Relaxed structures: F-43m GaAs(100) on F-43m BN(100)

4 cells of GaAs(100) on 10 of BN(100), with [011] along [02-1]; the film is strained by +1.1% and +1.1% in the plane and −1.0% along its normal. The learned potential PET-MAD placed the film on the substrate, for up to three pairs of terminations. DFT then relaxed up to 6 Å on each side of the interface, with the rest of the substrate held and the rest of the film rigid, and the same atoms of each slab alone.

The interface (32 As, 80 B, 32 Ga and 80 N atoms), relaxed in r2SCAN+rVV10:
224
Lattice="-2.5531 7.6592 0 -7.6592 -2.5531 0 0 0 50.4" pbc="T T F"
B -5.109 0.002 7.462
B -0.003 0.002 7.462
B -7.662 2.555 7.462
B -2.556 2.555 7.462
B -5.109 5.108 7.462
N -7.661 -1.284 7.846
N -5.107 -1.267 7.843
N -7.66 1.286 7.843
N -5.107 1.27 7.846
N -2.554 1.286 7.843
N -7.661 3.823 7.846
N -5.107 3.839 7.843
N -2.554 3.823 7.846
N -5.107 6.376 7.846
N -2.554 6.392 7.843
B -6.383 -1.276 8.75
B -3.828 -1.276 8.751
B -6.382 1.277 8.751
B -3.83 1.277 8.75
B -1.276 1.277 8.751
B -8.935 3.831 8.751
B -6.383 3.83 8.75
B -3.828 3.83 8.751
B -1.277 3.83 8.75
B -3.83 6.383 8.75
N -6.395 0 9.657
N -3.817 0 9.658
N -1.289 0 9.657
N -8.948 2.553 9.657
N -6.37 2.553 9.658
N -3.842 2.553 9.657
N -1.264 2.553 9.658
N -8.923 5.106 9.658
N -6.395 5.106 9.657
N -3.817 5.106 9.658
B -7.658 0.001 10.565
B -5.106 0 10.564
B -2.552 0.001 10.565
B 0 0 10.564
B -7.659 2.553 10.564
B -5.105 2.554 10.565
B -2.553 2.553 10.564
B -7.658 5.107 10.565
B -5.106 5.106 10.564
B -2.552 5.107 10.565
N -7.659 -1.276 11.454
N -5.106 -1.276 11.454
N -7.659 1.276 11.454
N -5.106 1.277 11.454
N -2.553 1.276 11.454
N -7.659 3.83 11.454
N -5.106 3.83 11.454
N -2.553 3.83 11.454
N -5.106 6.383 11.454
N -2.553 6.383 11.454
B -6.383 -1.276 12.357
B -3.83 -1.276 12.357
B -6.383 1.276 12.357
B -3.83 1.276 12.357
B -1.276 1.277 12.357
B -8.936 3.83 12.357
B -6.383 3.83 12.357
B -3.83 3.83 12.357
B -1.276 3.83 12.357
B -3.83 6.383 12.357
N -6.383 0 13.259
N -3.83 0 13.259
N -1.276 0 13.259
N -8.936 2.553 13.259
N -6.383 2.553 13.259
N -3.83 2.553 13.259
N -1.276 2.553 13.259
N -8.936 5.106 13.259
N -6.383 5.106 13.259
N -3.83 5.106 13.259
B -7.659 0 14.162
B -5.106 0 14.162
B -2.553 0 14.162
B 0 0 14.162
B -7.659 2.553 14.162
B -5.106 2.553 14.162
B -2.553 2.553 14.162
B -7.659 5.106 14.162
B -5.106 5.106 14.162
B -2.553 5.106 14.162
N -7.659 -1.276 15.065
N -5.106 -1.276 15.065
N -7.659 1.276 15.065
N -5.106 1.277 15.065
N -2.553 1.276 15.065
N -7.659 3.83 15.065
N -5.106 3.83 15.065
N -2.553 3.83 15.065
N -5.106 6.383 15.065
N -2.553 6.383 15.065
B -6.383 -1.276 15.967
B -3.83 -1.276 15.967
B -6.383 1.276 15.967
B -3.83 1.276 15.967
B -1.276 1.277 15.967
B -8.936 3.83 15.967
B -6.383 3.83 15.967
B -3.83 3.83 15.967
B -1.276 3.83 15.967
B -3.83 6.383 15.967
N -6.383 0 16.87
N -3.83 0 16.87
N -1.276 0 16.87
N -8.936 2.553 16.87
N -6.383 2.553 16.87
N -3.83 2.553 16.87
N -1.276 2.553 16.87
N -8.936 5.106 16.87
N -6.383 5.106 16.87
N -3.83 5.106 16.87
B -7.664 0.001 17.773
B -5.107 0.007 17.76
B -2.549 0.007 17.774
B -0.006 0.002 17.764
B -7.654 2.544 17.768
B -5.104 2.544 17.778
B -2.554 2.557 17.777
B -7.655 5.104 17.763
B -5.101 5.103 17.777
B -2.56 5.107 17.779
N -5.106 -1.267 18.648
N -7.671 -1.286 18.661
N -7.657 1.277 18.672
N -5.108 1.272 18.667
N -2.552 1.308 18.674
N -7.645 3.815 18.662
N -5.089 3.845 18.714
N -2.556 3.816 18.707
N -5.098 6.358 18.672
N -2.571 6.393 18.659
B -3.842 -1.21 19.527
B -8.949 3.792 19.532
B -6.39 -1.253 19.554
B -8.892 1.292 19.61
B -6.387 1.251 19.609
B -3.852 1.259 19.564
B -1.27 1.254 19.588
B -6.388 3.767 19.584
B -3.811 3.837 19.628
B -3.814 6.423 19.608
N -3.815 0.006 20.384
N -8.946 2.574 20.408
N -8.938 5.085 20.379
N -6.41 -0.024 20.459
N -1.339 0.01 20.486
N -6.336 2.534 20.472
N -1.172 2.534 20.543
N -6.439 5.132 20.542
N -3.887 2.544 20.566
N -3.737 5.159 20.606
B -7.748 5.125 20.911
B -2.613 0.028 21.082
B -7.548 -0.234 21.222
B -5.178 2.581 21.21
B -2.4 5.149 21.223
Ga -2.475 2.474 21.958
Ga -5.139 5.345 21.982
As -7.326 -1.51 22.955
As -3.225 -0.053 23.158
As -1.861 4.61 23.159
As -5.26 3.31 23.251
Ga -5.658 -0.668 24.418
Ga -7.346 2.898 24.454
Ga -1.425 0.552 24.628
Ga -3.461 4.152 24.848
As -7.692 4.955 25.862
As -6.401 1.128 25.956
As -2.527 2.277 26.072
As -3.829 6.215 26.091
Ga -8.283 0.447 27.419
Ga -4.487 1.711 27.421
Ga -9.528 4.28 27.413
Ga -5.797 5.542 27.394
As -7.658 -1.471 28.817
As -3.828 -0.195 28.817
As -8.934 2.358 28.817
As -5.105 3.635 28.817
Ga -5.743 -0.833 30.215
Ga -1.913 0.444 30.215
Ga -7.019 2.997 30.215
Ga -3.19 4.273 30.215
As -6.381 1.082 31.614
As -2.551 2.358 31.614
As -7.658 4.912 31.614
As -3.828 6.188 31.614
Ga -8.296 0.444 33.013
Ga -4.466 1.72 33.013
Ga -9.572 4.273 33.013
Ga -5.743 5.55 33.013
As -7.658 -1.471 34.411
As -3.828 -0.195 34.411
As -8.934 2.358 34.411
As -5.105 3.635 34.411
Ga -5.743 -0.833 35.81
Ga -1.913 0.444 35.81
Ga -7.019 2.997 35.81
Ga -3.19 4.273 35.81
As -6.381 1.082 37.208
As -2.551 2.358 37.208
As -7.658 4.912 37.208
As -3.828 6.188 37.208
Ga -8.296 0.444 38.607
Ga -4.466 1.72 38.607
Ga -9.572 4.273 38.607
Ga -5.743 5.55 38.607
As -7.655 -1.471 39.998
As -3.826 -0.193 39.996
As -8.932 2.36 39.996
As -5.102 3.635 39.998
Ga -5.74 -0.831 41.429
Ga -1.912 0.441 41.43
Ga -7.018 2.994 41.43
Ga -3.187 4.275 41.429
As -6.636 0.998 42.923
As -2.289 2.445 42.923
As -7.396 4.998 42.923
As -4.083 6.104 42.923
Ga -4.462 1.72 43.013
Ga -9.568 4.273 43.013

The strained slab of F-43m GaAs(100) alone (32 As and 32 Ga atoms), relaxed in r2SCAN+rVV10:
64
Lattice="-2.5531 7.6592 0 -7.6592 -2.5531 0 0 0 33.6" pbc="T T F"
Ga -8.063 0.392 6.732
Ga -5.51 5.498 6.735
As -7.335 -1.791 6.859
As -3.684 0.022 6.862
As -8.79 2.575 6.859
As -4.782 3.315 6.862
Ga -5.51 -0.885 8.372
Ga -1.679 0.391 8.373
Ga -6.787 2.944 8.373
Ga -2.955 4.222 8.372
As -6.148 1.03 9.801
As -2.318 2.307 9.801
As -7.424 4.86 9.801
As -3.595 6.136 9.801
Ga -8.062 0.392 11.202
Ga -4.233 1.668 11.202
Ga -9.339 4.221 11.202
Ga -5.509 5.498 11.203
As -7.424 -1.523 12.606
As -3.594 -0.246 12.606
As -8.7 2.307 12.606
As -4.871 3.583 12.606
Ga -5.509 -0.885 14.004
Ga -1.679 0.392 14.004
Ga -6.786 2.945 14.004
Ga -2.956 4.221 14.004
As -6.147 1.03 15.403
As -2.318 2.307 15.403
As -7.424 4.86 15.403
As -3.594 6.136 15.403
Ga -8.062 0.392 16.802
Ga -4.233 1.668 16.802
Ga -9.339 4.221 16.802
Ga -5.509 5.498 16.802
As -7.424 -1.523 18.2
As -3.594 -0.246 18.2
As -8.7 2.307 18.2
As -4.871 3.583 18.2
Ga -5.509 -0.885 19.599
Ga -1.679 0.392 19.599
Ga -6.786 2.945 19.599
Ga -2.956 4.221 19.599
As -6.147 1.03 20.997
As -2.318 2.307 20.997
As -7.424 4.86 20.997
As -3.594 6.136 20.997
Ga -8.062 0.392 22.396
Ga -4.233 1.668 22.396
Ga -9.339 4.221 22.396
Ga -5.509 5.498 22.396
As -7.422 -1.523 23.787
As -3.592 -0.245 23.785
As -8.698 2.308 23.785
As -4.869 3.583 23.787
Ga -5.507 -0.883 25.218
Ga -1.678 0.389 25.219
Ga -6.784 2.942 25.219
Ga -2.954 4.223 25.218
As -6.402 0.946 26.712
As -2.056 2.394 26.712
As -7.162 4.947 26.712
As -3.849 6.052 26.712
Ga -4.228 1.668 26.802
Ga -9.334 4.221 26.802

The strained slab of F-43m GaAs(100) alone (32 As and 32 Ga atoms), relaxed in r2SCAN+rVV10:
64
Lattice="-2.5531 7.6592 0 -7.6592 -2.5531 0 0 0 36" pbc="T T F"
As -8.425 1.371 6.476
As -5.982 6.441 6.475
Ga -8.004 -0.057 8.254
Ga -3.846 0.21 8.254
Ga -8.944 2.765 8.255
Ga -5.458 5.048 8.253
As -5.925 0.077 9.579
As -2.095 1.353 9.571
As -7.2 3.906 9.578
As -3.372 5.183 9.571
Ga -6.544 1.998 10.999
Ga -2.751 3.262 10.996
Ga -7.852 5.816 10.999
Ga -3.986 7.105 10.996
As -8.477 1.354 12.397
As -4.646 2.63 12.411
As -9.75 5.184 12.412
As -5.919 6.461 12.397
Ga -7.835 -0.56 13.805
Ga -4.006 0.716 13.805
Ga -9.112 3.269 13.805
Ga -5.282 4.546 13.805
As -5.92 0.078 15.204
As -2.091 1.355 15.204
As -7.197 3.908 15.204
As -3.367 5.184 15.204
Ga -6.559 1.993 16.602
Ga -2.729 3.269 16.602
Ga -7.835 5.822 16.602
Ga -4.006 7.099 16.602
As -8.473 1.355 18.001
As -4.644 2.631 18.001
As -9.75 5.184 18.001
As -5.92 6.461 18.001
Ga -7.835 -0.56 19.399
Ga -4.006 0.716 19.399
Ga -9.112 3.269 19.399
Ga -5.282 4.546 19.399
As -5.92 0.078 20.798
As -2.091 1.355 20.798
As -7.197 3.908 20.798
As -3.367 5.184 20.798
Ga -6.559 1.993 22.197
Ga -2.729 3.269 22.197
Ga -7.835 5.822 22.197
Ga -4.006 7.099 22.197
As -8.473 1.355 23.595
As -4.644 2.631 23.595
As -9.75 5.184 23.595
As -5.92 6.461 23.595
Ga -7.843 -0.539 24.997
Ga -4.001 0.696 24.997
Ga -9.107 3.249 24.997
Ga -5.29 4.567 24.997
As -5.923 0.083 26.417
As -2.094 1.362 26.416
As -7.2 3.915 26.416
As -3.37 5.189 26.417
Ga -6.073 2.164 27.716
Ga -3.211 3.116 27.723
Ga -8.317 5.669 27.723
Ga -3.52 7.27 27.716
As -4.647 2.637 29.498
As -9.753 5.19 29.498
